Relaxed structures: Fm-3m Al(110) on P21/m Zn3Mo2O9(001)

10 cells of Al(110) on 2 of Zn3Mo2O9(001), with [001] along [100]; the film is strained by +0.8% and −2.9% in the plane and +1.5% along its normal. The learned potential PET-MAD placed the film on the substrate, for up to three pairs of terminations. DFT then relaxed up to 6 Å on each side of the interface, with the rest of the substrate held and the rest of the film rigid, and the same atoms of each slab alone.

The interface (Al90Mo24O108Zn36), relaxed in r2SCAN+rVV10:
258
Lattice="0 7.7214 0 -14.1818 0 0 0 0 48" pbc="T T F"
O -8.866 3.381 7.046
O -1.775 3.381 7.046
O -12.411 4.559 7.122
O -5.32 4.559 7.122
Zn -10.638 3.959 7.203
Zn -7.092 3.959 7.204
Zn -3.547 3.959 7.203
Zn -0.001 3.959 7.204
O -8.87 0.161 8.173
O -1.779 0.161 8.173
Zn -8.865 2.074 8.477
Zn -1.774 2.074 8.477
O -13.85 2.291 8.476
O -10.969 2.291 8.477
O -6.759 2.291 8.476
O -3.878 2.291 8.477
O -10.307 5.458 8.688
O -7.424 5.463 8.683
O -3.216 5.458 8.688
O -0.333 5.463 8.683
Zn -12.412 5.648 8.725
Zn -5.321 5.648 8.725
O -12.409 7.57 8.88
O -5.319 7.57 8.88
Mo -8.867 6.405 9.116
Mo -1.776 6.405 9.116
Mo -12.41 1.564 9.218
Mo -5.319 1.564 9.218
O -8.865 2.199 10.444
O -1.774 2.199 10.444
O -12.408 5.049 10.605
O -5.317 5.049 10.605
O -8.865 6.798 10.826
O -1.774 6.798 10.826
O -12.41 1.802 10.952
O -5.319 1.802 10.952
Mo -8.864 2.426 12.178
Mo -1.773 2.426 12.178
Mo -12.409 5.428 12.315
Mo -5.318 5.428 12.315
O -8.864 4.16 12.472
O -1.773 4.16 12.472
Zn -8.864 6.088 12.646
Zn -1.773 6.088 12.646
O -13.841 6.386 12.755
O -10.976 6.386 12.755
O -6.751 6.386 12.755
O -3.886 6.386 12.755
O -10.296 1.674 12.92
O -7.432 1.674 12.92
O -3.205 1.674 12.92
O -0.341 1.674 12.92
Zn -12.409 1.994 12.881
Zn -5.318 1.994 12.881
O -12.409 3.917 13.223
O -5.318 3.917 13.223
Zn -10.636 0.067 14.402
Zn -7.091 0.067 14.402
Zn -3.545 0.067 14.402
Zn 0 0.067 14.402
O -12.409 0.83 14.448
O -5.318 0.83 14.448
O -8.864 7.024 14.355
O -1.773 7.024 14.355
O -8.864 3.938 15.58
O -1.773 3.938 15.58
Zn -8.864 5.861 15.923
Zn -1.773 5.861 15.923
O -13.841 6.18 15.883
O -10.977 6.18 15.883
O -6.75 6.18 15.883
O -3.886 6.18 15.883
O -10.296 1.468 16.048
O -7.431 1.468 16.048
O -3.205 1.468 16.048
O -0.34 1.468 16.048
Zn -12.409 1.767 16.158
Zn -5.318 1.767 16.158
O -12.409 3.695 16.332
O -5.318 3.695 16.332
Mo -8.864 2.427 16.489
Mo -1.773 2.427 16.489
Mo -12.409 5.428 16.625
Mo -5.318 5.428 16.625
O -8.864 5.999 17.859
O -1.773 5.999 17.859
O -12.409 1.165 18.015
O -5.318 1.165 18.015
O -8.864 2.796 18.207
O -1.773 2.796 18.207
O -12.409 5.683 18.363
O -5.318 5.683 18.363
Mo -8.864 6.253 19.597
Mo -1.773 6.253 19.597
Mo -12.409 1.534 19.733
Mo -5.318 1.534 19.733
O -8.864 0.266 19.89
O -1.773 0.266 19.89
Zn -8.864 2.194 20.064
Zn -1.773 2.194 20.064
O -13.841 2.492 20.174
O -10.976 2.492 20.174
O -6.751 2.492 20.174
O -3.886 2.492 20.174
O -10.296 5.502 20.339
O -7.432 5.502 20.339
O -3.205 5.502 20.339
O -0.341 5.502 20.339
Zn -12.409 5.821 20.299
Zn -5.318 5.821 20.299
O -12.409 0.023 20.642
O -5.318 0.023 20.642
O -8.864 3.13 21.774
O -1.773 3.13 21.774
Zn -10.636 3.894 21.82
Zn -7.091 3.894 21.82
Zn -3.545 3.894 21.82
Zn 0 3.894 21.82
O -12.409 4.658 21.866
O -5.318 4.658 21.866
O -8.864 0.044 22.998
O -1.773 0.044 22.998
O -13.809 2.165 23.073
O -3.888 2.223 23.155
Zn -1.799 1.944 23.264
Zn -8.861 1.958 23.321
O -6.753 2.146 23.359
O -10.326 5.332 23.385
O -7.441 5.351 23.366
O -11.008 2.244 23.52
O -0.306 5.311 23.527
Zn -5.303 5.607 23.529
O -3.156 5.35 23.61
Zn -12.402 5.578 23.626
O -5.251 7.479 23.782
Mo -8.88 6.232 23.881
Mo -5.246 1.499 24.039
Mo -1.712 6.308 23.991
O -12.451 7.506 23.981
Mo -12.527 1.539 24.107
O -8.81 3.157 24.91
O -5.47 4.201 24.895
O -1.704 2.025 25.155
O -12.204 4.935 25.496
O -8.887 6.505 25.621
O -1.589 6.796 25.699
O -4.973 1.669 25.773
O -13.017 1.967 25.773
Mo -8.83 2.542 26.547
Mo -5.184 4.713 26.554
O -7.608 1.246 26.669
O -3.474 5.038 26.739
Mo -1.19 1.734 26.806
O -6.131 6.171 26.819
O -10.4 1.847 26.892
Mo -12.222 5.453 27.158
Zn -7.985 6.932 27.314
Zn -5.617 1.287 27.55
O -0.91 3.333 27.573
Zn -2.026 6.059 27.608
O -14.107 0.671 27.705
O -2.61 1.137 27.745
Zn -12.239 1.656 27.667
O -8.449 3.857 27.73
O -11.46 7.028 27.705
O -5.599 3.459 27.844
O -14.01 5.717 28.072
O -12.527 3.679 28.285
Al -0.043 4.096 28.994
Al -14.141 7.286 29.152
Al -2.777 0.145 29.338
Al -8.464 3.878 29.549
Al -11.194 7.476 29.46
Al -11.265 3.874 29.601
Al -5.584 7.72 29.633
Al -5.545 3.736 29.653
Al -8.438 7.542 29.653
Al -2.738 3.809 29.752
Al -12.675 1.694 30.765
Al -9.878 1.849 30.795
Al -1.23 1.825 30.886
Al -7.064 1.91 30.926
Al -6.966 5.666 30.939
Al -4.148 5.793 30.888
Al -4.138 1.867 31.016
Al -9.846 5.694 31.015
Al -12.683 5.773 31.015
Al -1.341 5.759 30.975
Al -14.063 3.756 32.308
Al -11.297 3.727 32.381
Al -8.467 3.771 32.432
Al -14.078 7.669 32.424
Al -11.267 7.692 32.408
Al -8.428 7.655 32.427
Al -5.579 7.662 32.424
Al -2.7 7.653 32.397
Al -5.548 3.81 32.458
Al -2.694 3.799 32.458
Al -12.679 1.87 33.849
Al -6.999 1.863 33.843
Al -1.299 1.865 33.84
Al -12.666 5.717 33.843
Al -7.012 5.728 33.843
Al -4.133 5.739 33.842
Al -1.298 5.713 33.844
Al -9.848 1.861 33.853
Al -4.153 1.85 33.853
Al -9.847 5.717 33.857
Al -14.085 3.792 35.266
Al -11.249 3.792 35.266
Al -8.413 3.792 35.266
Al -5.576 3.792 35.266
Al -2.74 3.792 35.266
Al -14.085 7.653 35.266
Al -11.249 7.653 35.266
Al -8.413 7.653 35.266
Al -5.576 7.653 35.266
Al -2.74 7.653 35.266
Al -12.665 1.859 36.715
Al -9.829 1.859 36.715
Al -6.992 1.859 36.715
Al -4.156 1.859 36.715
Al -1.32 1.859 36.715
Al -12.665 5.72 36.715
Al -9.829 5.72 36.715
Al -6.992 5.72 36.715
Al -4.156 5.72 36.715
Al -1.32 5.72 36.715
Al -14.083 3.791 38.112
Al -11.247 3.791 38.112
Al -8.41 3.791 38.112
Al -5.574 3.791 38.112
Al -2.737 3.791 38.112
Al -14.083 7.652 38.112
Al -11.247 7.652 38.112
Al -8.41 7.652 38.112
Al -5.574 7.652 38.112
Al -2.737 7.652 38.112
Al -12.664 1.86 39.582
Al -9.828 1.86 39.582
Al -6.991 1.86 39.582
Al -4.155 1.86 39.582
Al -1.319 1.86 39.582
Al -12.664 5.721 39.582
Al -9.828 5.721 39.582
Al -6.991 5.721 39.582
Al -4.155 5.721 39.582
Al -1.319 5.721 39.582
Al -14.082 3.792 40.939
Al -11.245 3.792 40.939
Al -8.409 3.792 40.939
Al -5.573 3.792 40.939
Al -2.736 3.792 40.939
Al -14.082 7.652 40.939
Al -11.245 7.652 40.939
Al -8.409 7.652 40.939
Al -5.573 7.652 40.939
Al -2.736 7.652 40.939

The strained slab of Fm-3m Al(110) alone (Al90), relaxed in r2SCAN+rVV10:
90
Lattice="0 7.7214 0 -14.1818 0 0 0 0 25.6" pbc="T T F"
Al -11.349 0.02 7.169
Al -8.513 0.02 7.169
Al -5.677 0.02 7.169
Al -2.84 0.02 7.169
Al -0.004 0.02 7.169
Al -11.349 3.88 7.169
Al -8.513 3.88 7.169
Al -5.677 3.88 7.169
Al -2.84 3.88 7.169
Al -0.004 3.88 7.169
Al -12.768 1.95 8.503
Al -9.931 1.95 8.503
Al -4.259 1.95 8.504
Al -1.423 1.95 8.504
Al -7.095 1.95 8.503
Al -12.768 5.811 8.503
Al -9.931 5.811 8.503
Al -7.095 5.811 8.503
Al -4.259 5.811 8.502
Al -1.423 5.811 8.503
Al -11.35 0.02 9.979
Al -8.514 0.02 9.979
Al -5.678 0.02 9.979
Al -2.841 0.02 9.979
Al -0.005 0.02 9.979
Al -11.35 3.881 9.979
Al -8.514 3.881 9.979
Al -5.678 3.881 9.979
Al -2.841 3.881 9.979
Al -0.005 3.881 9.979
Al -12.769 1.951 11.385
Al -9.933 1.951 11.385
Al -7.096 1.951 11.385
Al -4.26 1.951 11.385
Al -1.424 1.951 11.385
Al -12.769 5.811 11.385
Al -9.933 5.811 11.385
Al -7.096 5.811 11.385
Al -4.26 5.811 11.385
Al -1.424 5.811 11.385
Al -11.352 0.021 12.795
Al -8.516 0.021 12.795
Al -5.68 0.021 12.795
Al -2.843 0.021 12.795
Al -0.007 0.021 12.795
Al -11.352 3.882 12.795
Al -8.516 3.882 12.795
Al -5.68 3.882 12.795
Al -2.843 3.882 12.795
Al -0.007 3.882 12.795
Al -12.768 1.949 14.244
Al -9.932 1.949 14.244
Al -7.096 1.949 14.244
Al -4.259 1.949 14.244
Al -1.423 1.949 14.244
Al -12.768 5.81 14.244
Al -9.932 5.81 14.244
Al -7.096 5.81 14.244
Al -4.259 5.81 14.244
Al -1.423 5.81 14.244
Al -11.35 0.02 15.641
Al -8.514 0.02 15.641
Al -5.677 0.02 15.641
Al -2.841 0.02 15.641
Al -0.004 0.02 15.641
Al -11.35 3.881 15.641
Al -8.514 3.881 15.641
Al -5.677 3.881 15.641
Al -2.841 3.881 15.641
Al -0.004 3.881 15.641
Al -12.767 1.95 17.111
Al -9.931 1.95 17.111
Al -7.095 1.95 17.111
Al -4.258 1.95 17.111
Al -1.422 1.95 17.111
Al -12.767 5.811 17.111
Al -9.931 5.811 17.111
Al -7.095 5.811 17.111
Al -4.258 5.811 17.111
Al -1.422 5.811 17.111
Al -11.349 0.021 18.468
Al -8.512 0.021 18.468
Al -5.676 0.021 18.468
Al -2.839 0.021 18.468
Al -0.003 0.021 18.468
Al -11.349 3.881 18.468
Al -8.512 3.881 18.468
Al -5.676 3.881 18.468
Al -2.839 3.881 18.468
Al -0.003 3.881 18.468

The interface (Al90Mo24O108Zn36), relaxed in r2SCAN+rVV10:
258
Lattice="0 7.7214 0 -14.1818 0 0 0 0 48" pbc="T T F"
O -8.863 0.203 6.902
O -1.772 0.203 6.902
O -10.89 2.394 7.247
O -3.799 2.394 7.247
O -13.928 2.396 7.255
O -6.838 2.396 7.255
O -10.39 5.528 7.253
O -7.338 5.529 7.256
O -3.299 5.528 7.253
O -0.247 5.529 7.256
Zn -8.866 2.044 7.433
Zn -1.775 2.044 7.433
O -12.41 7.71 7.482
O -5.319 7.71 7.482
Zn -12.41 5.798 7.594
Zn -5.32 5.798 7.594
Mo -8.864 6.35 7.697
Mo -1.773 6.35 7.697
Mo -12.408 1.704 7.889
Mo -5.318 1.704 7.889
O -8.872 2.271 9.325
O -1.781 2.271 9.325
O -12.403 5.024 9.352
O -5.313 5.024 9.352
O -8.866 6.626 9.437
O -1.776 6.626 9.437
O -12.405 1.819 9.648
O -5.315 1.819 9.648
Mo -8.863 2.496 11.055
Mo -1.772 2.496 11.055
Mo -12.407 5.426 11.064
Mo -5.316 5.426 11.064
Zn -8.864 6.159 11.332
Zn -1.773 6.159 11.332
O -8.856 4.222 11.353
O -1.766 4.222 11.353
O -13.838 6.393 11.477
O -10.977 6.393 11.479
O -6.747 6.393 11.477
O -3.886 6.393 11.479
Zn -12.409 1.985 11.597
Zn -5.318 1.985 11.597
O -10.304 1.727 11.75
O -7.421 1.722 11.742
O -3.213 1.727 11.75
O -0.33 1.722 11.742
O -12.409 3.917 11.964
O -5.318 3.917 11.964
Zn -10.636 0.067 13.143
Zn -7.091 0.067 13.143
Zn -3.545 0.067 13.143
Zn 0 0.067 13.143
O -8.864 7.024 13.096
O -1.773 7.024 13.096
O -12.409 0.83 13.189
O -5.318 0.83 13.189
O -8.864 3.938 14.321
O -1.773 3.938 14.321
O -13.841 6.18 14.624
O -10.977 6.18 14.624
O -6.75 6.18 14.624
O -3.886 6.18 14.624
Zn -8.864 5.861 14.664
Zn -1.773 5.861 14.664
O -10.296 1.468 14.789
O -7.431 1.468 14.789
O -3.205 1.468 14.789
O -0.34 1.468 14.789
Zn -12.409 1.767 14.899
Zn -5.318 1.767 14.899
O -12.409 3.695 15.073
O -5.318 3.695 15.073
Mo -8.864 2.427 15.23
Mo -1.773 2.427 15.23
Mo -12.409 5.428 15.366
Mo -5.318 5.428 15.366
O -8.864 5.999 16.6
O -1.773 5.999 16.6
O -12.409 1.165 16.756
O -5.318 1.165 16.756
O -8.864 2.796 16.948
O -1.773 2.796 16.948
O -12.409 5.683 17.104
O -5.318 5.683 17.104
Mo -8.864 6.253 18.338
Mo -1.773 6.253 18.338
Mo -12.409 1.534 18.474
Mo -5.318 1.534 18.474
O -8.864 0.266 18.631
O -1.773 0.266 18.631
Zn -8.864 2.194 18.805
Zn -1.773 2.194 18.805
O -13.841 2.492 18.915
O -10.976 2.492 18.915
O -6.751 2.492 18.915
O -3.886 2.492 18.915
Zn -12.409 5.821 19.04
Zn -5.318 5.821 19.04
O -10.296 5.502 19.08
O -7.432 5.502 19.08
O -3.205 5.502 19.08
O -0.341 5.502 19.08
O -12.409 0.023 19.383
O -5.318 0.023 19.383
O -8.864 3.13 20.515
O -1.773 3.13 20.515
Zn -10.636 3.894 20.561
Zn -7.091 3.894 20.561
Zn -3.545 3.894 20.561
Zn 0 3.894 20.561
O -12.409 4.658 20.607
O -5.318 4.658 20.607
O -8.864 0.044 21.739
O -1.773 0.044 21.739
O -13.841 2.286 22.043
O -10.977 2.286 22.043
O -6.75 2.286 22.043
O -3.886 2.286 22.043
Zn -8.864 1.967 22.082
Zn -1.773 1.967 22.082
O -10.296 5.296 22.208
O -7.431 5.296 22.208
O -3.205 5.296 22.208
O -0.34 5.296 22.208
Zn -12.409 5.594 22.317
Zn -5.318 5.594 22.317
O -12.409 7.522 22.491
O -5.318 7.522 22.491
Mo -8.864 6.254 22.648
Mo -1.773 6.254 22.648
Mo -12.409 1.534 22.785
Mo -5.318 1.534 22.785
O -8.721 2.075 24.022
O -1.886 2.099 24.018
O -12.272 4.671 24.024
O -5.321 5.281 24.242
O -8.831 6.597 24.373
O -1.881 6.607 24.363
O -12.42 1.75 24.519
O -5.315 1.816 24.527
Mo -12.408 5.228 25.688
Mo -1.881 2.235 25.762
Mo -8.714 2.273 25.762
O -13.872 6.147 25.86
Mo -5.319 5.531 25.973
O -8.724 4 26.116
O -11.053 6.325 26.123
O -1.891 3.948 26.175
Zn -8.907 5.929 26.191
Zn -1.696 5.884 26.176
O -10.174 1.545 26.409
O -0.418 1.458 26.388
Zn -12.178 1.945 26.376
O -3.286 1.413 26.542
O -6.79 6.416 26.501
O -3.818 6.371 26.504
O -7.321 1.448 26.571
Zn -5.303 1.979 26.554
O -5.343 3.941 26.683
O -12.423 3.824 26.764
O -12.369 0.986 28.01
O -9.213 6.6 27.994
O -1.337 6.629 27.951
Zn -11.154 7.138 28.017
Zn -0.131 0.472 28.144
Zn -3.187 7.581 28.125
Zn -7.478 7.657 28.157
O -5.272 1.94 28.561
Al -12.261 1.838 29.627
Al -9.375 5.854 29.64
Al -1.07 5.864 29.58
Al -6.666 1.912 29.696
Al -3.879 1.903 29.699
Al -9.449 1.917 29.825
Al -12.392 5.794 29.802
Al -1.124 1.988 29.868
Al -6.584 5.849 29.901
Al -3.932 5.841 29.906
Al -13.759 3.852 30.993
Al -10.899 3.88 30.998
Al -8.067 3.892 31.049
Al -13.796 0.006 31.123
Al -2.443 3.939 31.057
Al -10.893 7.709 31.142
Al -8.076 0.004 31.203
Al -5.255 3.86 31.219
Al -2.438 7.717 31.198
Al -5.261 0.029 31.316
Al -12.337 1.962 32.544
Al -9.508 1.97 32.587
Al -6.697 1.96 32.605
Al -3.799 1.963 32.6
Al -0.989 1.962 32.596
Al -12.337 5.784 32.572
Al -9.524 5.772 32.593
Al -0.964 5.769 32.575
Al -6.679 5.787 32.657
Al -3.823 5.791 32.663
Al -13.739 0.004 33.989
Al -10.932 0.009 33.991
Al -8.105 0.011 34.018
Al -5.247 0.02 34.043
Al -2.384 0.008 34.016
Al -13.74 3.862 33.999
Al -10.936 3.871 34.002
Al -8.1 3.859 34.01
Al -5.246 3.854 34.029
Al -2.389 3.862 34.007
Al -12.335 1.935 35.41
Al -9.498 1.935 35.41
Al -6.662 1.935 35.41
Al -3.826 1.935 35.41
Al -0.989 1.935 35.41
Al -12.335 5.795 35.41
Al -9.498 5.795 35.41
Al -6.662 5.795 35.41
Al -3.826 5.795 35.41
Al -0.989 5.795 35.41
Al -13.751 0.002 36.859
Al -10.914 0.002 36.859
Al -8.078 0.002 36.859
Al -5.242 0.002 36.859
Al -2.405 0.002 36.859
Al -13.751 3.863 36.859
Al -10.914 3.863 36.859
Al -8.078 3.863 36.859
Al -5.242 3.863 36.859
Al -2.405 3.863 36.859
Al -12.332 1.934 38.256
Al -9.496 1.934 38.256
Al -6.659 1.934 38.256
Al -3.823 1.934 38.256
Al -0.987 1.934 38.256
Al -12.332 5.795 38.256
Al -9.496 5.795 38.256
Al -6.659 5.795 38.256
Al -3.823 5.795 38.256
Al -0.987 5.795 38.256
Al -13.75 0.003 39.726
Al -10.913 0.003 39.726
Al -8.077 0.003 39.726
Al -5.241 0.003 39.726
Al -2.404 0.003 39.726
Al -13.75 3.864 39.726
Al -10.913 3.864 39.726
Al -8.077 3.864 39.726
Al -5.241 3.864 39.726
Al -2.404 3.864 39.726
Al -12.331 1.935 41.083
Al -9.495 1.935 41.083
Al -6.658 1.935 41.083
Al -3.822 1.935 41.083
Al -0.985 1.935 41.083
Al -12.331 5.795 41.083
Al -9.495 5.795 41.083
Al -6.658 5.795 41.083
Al -3.822 5.795 41.083
Al -0.985 5.795 41.083

The interface (Al90Mo24O108Zn36), relaxed in r2SCAN+rVV10:
258
Lattice="0 7.7214 0 -14.1818 0 0 0 0 50.4" pbc="T T F"
O -8.872 1.805 7.321
O -1.781 1.805 7.321
O -12.408 5.267 7.259
O -5.317 5.267 7.259
O -8.862 4.227 8.763
O -1.771 4.227 8.763
Mo -8.865 2.444 8.878
Mo -1.774 2.444 8.878
Mo -12.408 5.644 8.898
Mo -5.318 5.644 8.898
O -13.942 6.542 9.304
O -10.874 6.542 9.305
O -6.851 6.542 9.304
O -3.783 6.542 9.305
Zn -8.864 5.953 9.474
Zn -1.774 5.953 9.474
O -10.379 1.856 9.701
O -7.347 1.854 9.695
O -3.289 1.856 9.701
O -0.256 1.854 9.695
O -12.409 4.128 9.835
O -5.318 4.128 9.835
Zn -12.41 2.271 9.939
Zn -5.319 2.271 9.939
Zn -10.625 0.105 11.006
Zn -7.106 0.112 11.004
Zn -3.534 0.105 11.006
Zn -0.015 0.112 11.004
O -8.863 7.033 11.069
O -1.772 7.033 11.069
O -12.408 0.823 11.198
O -5.317 0.823 11.198
O -8.866 3.938 12.267
O -1.775 3.938 12.267
Zn -8.865 5.869 12.634
Zn -1.774 5.869 12.634
O -13.836 6.164 12.574
O -10.98 6.163 12.572
O -6.746 6.164 12.574
O -3.89 6.163 12.572
O -10.293 1.473 12.759
O -7.434 1.477 12.754
O -3.202 1.473 12.759
O -0.343 1.477 12.754
Zn -12.409 1.754 12.899
Zn -5.318 1.754 12.899
O -12.409 3.695 13.032
O -5.318 3.695 13.032
Mo -8.864 2.427 13.189
Mo -1.773 2.427 13.189
Mo -12.409 5.428 13.326
Mo -5.318 5.428 13.326
O -8.864 5.999 14.559
O -1.773 5.999 14.559
O -12.409 1.165 14.716
O -5.318 1.165 14.716
O -8.864 2.796 14.907
O -1.773 2.796 14.907
O -12.409 5.683 15.063
O -5.318 5.683 15.063
Mo -8.864 6.253 16.297
Mo -1.773 6.253 16.297
Mo -12.409 1.534 16.434
Mo -5.318 1.534 16.434
O -8.864 0.266 16.591
O -1.773 0.266 16.591
Zn -8.864 2.194 16.764
Zn -1.773 2.194 16.764
O -13.841 2.492 16.874
O -10.976 2.492 16.874
O -6.751 2.492 16.874
O -3.886 2.492 16.874
O -10.296 5.502 17.039
O -7.432 5.502 17.039
O -3.205 5.502 17.039
O -0.341 5.502 17.039
Zn -12.409 5.821 16.999
Zn -5.318 5.821 16.999
O -12.409 0.023 17.342
O -5.318 0.023 17.342
O -8.864 3.13 18.474
O -1.773 3.13 18.474
Zn -10.636 3.894 18.52
Zn -7.091 3.894 18.52
Zn -3.545 3.894 18.52
Zn 0 3.894 18.52
O -12.409 4.658 18.567
O -5.318 4.658 18.567
O -8.864 0.044 19.699
O -1.773 0.044 19.699
Zn -8.864 1.967 20.042
Zn -1.773 1.967 20.042
O -13.841 2.286 20.002
O -10.977 2.286 20.002
O -6.75 2.286 20.002
O -3.886 2.286 20.002
O -10.296 5.296 20.167
O -7.431 5.296 20.167
O -3.205 5.296 20.167
O -0.34 5.296 20.167
Zn -12.409 5.594 20.277
Zn -5.318 5.594 20.277
O -12.409 7.522 20.45
O -5.318 7.522 20.45
Mo -8.864 6.254 20.607
Mo -1.773 6.254 20.607
Mo -12.409 1.534 20.744
Mo -5.318 1.534 20.744
O -8.864 2.105 21.978
O -1.773 2.105 21.978
O -12.409 4.992 22.134
O -5.318 4.992 22.134
O -8.864 6.623 22.325
O -1.773 6.623 22.325
O -12.409 1.789 22.482
O -5.318 1.789 22.482
Mo -8.864 2.359 23.715
Mo -1.773 2.359 23.715
Mo -12.409 5.361 23.852
Mo -5.318 5.361 23.852
O -8.841 4.083 24.093
O -1.778 4.082 24.126
Zn -1.754 6.031 24.137
Zn -8.872 6.027 24.176
O -13.83 6.347 24.253
O -10.973 6.305 24.324
O -6.758 6.307 24.324
O -3.886 6.324 24.262
O -7.435 1.577 24.412
O -3.206 1.594 24.424
Zn -12.41 1.941 24.402
Zn -5.328 1.933 24.369
O -10.289 1.611 24.475
O -0.345 1.598 24.47
O -12.437 3.857 24.788
O -5.299 3.852 24.795
O -1.765 6.979 25.845
Zn -3.542 0.015 25.925
O -5.322 0.762 25.921
O -8.897 6.947 25.919
Zn -7.104 7.717 25.948
Zn -14.164 0.032 25.957
Zn -10.632 0.026 25.977
O -12.372 0.809 26.001
Zn -1.807 5.581 27.127
O -13.839 5.998 27.17
O -7.398 1.581 27.335
Zn -5.276 2.061 27.324
O -3.859 6.032 27.282
O -3.256 1.542 27.431
Zn -8.901 5.812 27.478
Zn -12.374 1.876 27.615
O -6.851 6.213 27.56
O -0.226 1.387 27.653
O -10.952 6.205 27.695
O -10.323 1.431 27.808
O -8.927 3.977 27.882
O -1.664 3.936 27.967
Mo -1.761 2.17 28.23
Mo -8.777 2.254 28.245
O -12.359 3.684 28.159
O -5.424 3.713 28.186
Mo -12.504 5.446 28.217
Mo -5.315 5.495 28.203
O -12.987 5.954 29.865
O -5.07 6.062 29.878
O -1.967 1.794 29.959
O -8.318 1.999 29.953
Al -13.405 5.92 31.634
Al -7.809 2.024 31.689
Al -2.095 2.001 31.733
Al -4.947 5.936 31.674
Al -13.399 2.021 31.83
Al -4.973 2.021 31.789
Al -7.825 5.911 31.823
Al -2.074 5.915 31.777
Al -10.686 2.027 31.899
Al -10.539 5.909 31.878
Al -3.524 3.973 33.033
Al -6.369 0.101 33.102
Al -3.526 0.099 33.094
Al -0.664 0.096 33.105
Al -12.045 4.028 33.144
Al -6.362 3.982 33.058
Al -0.67 3.969 33.053
Al -12.042 0.048 33.17
Al -9.183 0.158 33.174
Al -9.183 3.915 33.155
Al -13.453 2.043 34.626
Al -7.749 2.046 34.641
Al -4.941 2.046 34.589
Al -2.103 2.05 34.611
Al -13.469 5.888 34.638
Al -7.767 5.893 34.626
Al -4.935 5.885 34.607
Al -2.098 5.887 34.586
Al -10.634 2.043 34.667
Al -10.592 5.893 34.661
Al -6.338 0.105 36.042
Al -3.518 0.106 36.03
Al -0.699 0.106 36.041
Al -6.34 3.968 36.046
Al -3.519 3.969 36.035
Al -0.698 3.969 36.046
Al -12.039 0.103 36.052
Al -9.182 0.109 36.051
Al -12.038 3.97 36.053
Al -9.182 3.966 36.053
Al -13.446 2.037 37.467
Al -10.61 2.037 37.467
Al -7.773 2.037 37.467
Al -4.937 2.037 37.467
Al -2.1 2.037 37.467
Al -13.446 5.898 37.467
Al -10.61 5.898 37.467
Al -7.773 5.898 37.467
Al -4.937 5.898 37.467
Al -2.1 5.898 37.467
Al -12.026 0.105 38.916
Al -9.189 0.105 38.916
Al -6.353 0.105 38.916
Al -3.517 0.105 38.916
Al -0.68 0.105 38.916
Al -12.026 3.966 38.916
Al -9.189 3.966 38.916
Al -6.353 3.966 38.916
Al -3.517 3.966 38.916
Al -0.68 3.966 38.916
Al -13.443 2.037 40.313
Al -10.607 2.037 40.313
Al -7.771 2.037 40.313
Al -4.934 2.037 40.313
Al -2.098 2.037 40.313
Al -13.443 5.897 40.313
Al -10.607 5.897 40.313
Al -7.771 5.897 40.313
Al -4.934 5.897 40.313
Al -2.098 5.897 40.313
Al -12.025 0.106 41.782
Al -9.188 0.106 41.782
Al -6.352 0.106 41.782
Al -3.516 0.106 41.782
Al -0.679 0.106 41.782
Al -12.025 3.966 41.782
Al -9.188 3.966 41.782
Al -6.352 3.966 41.782
Al -3.516 3.966 41.782
Al -0.679 3.966 41.782
Al -13.442 2.037 43.139
Al -10.606 2.037 43.139
Al -7.769 2.037 43.139
Al -4.933 2.037 43.139
Al -2.097 2.037 43.139
Al -13.442 5.898 43.139
Al -10.606 5.898 43.139
Al -7.769 5.898 43.139
Al -4.933 5.898 43.139
Al -2.097 5.898 43.139
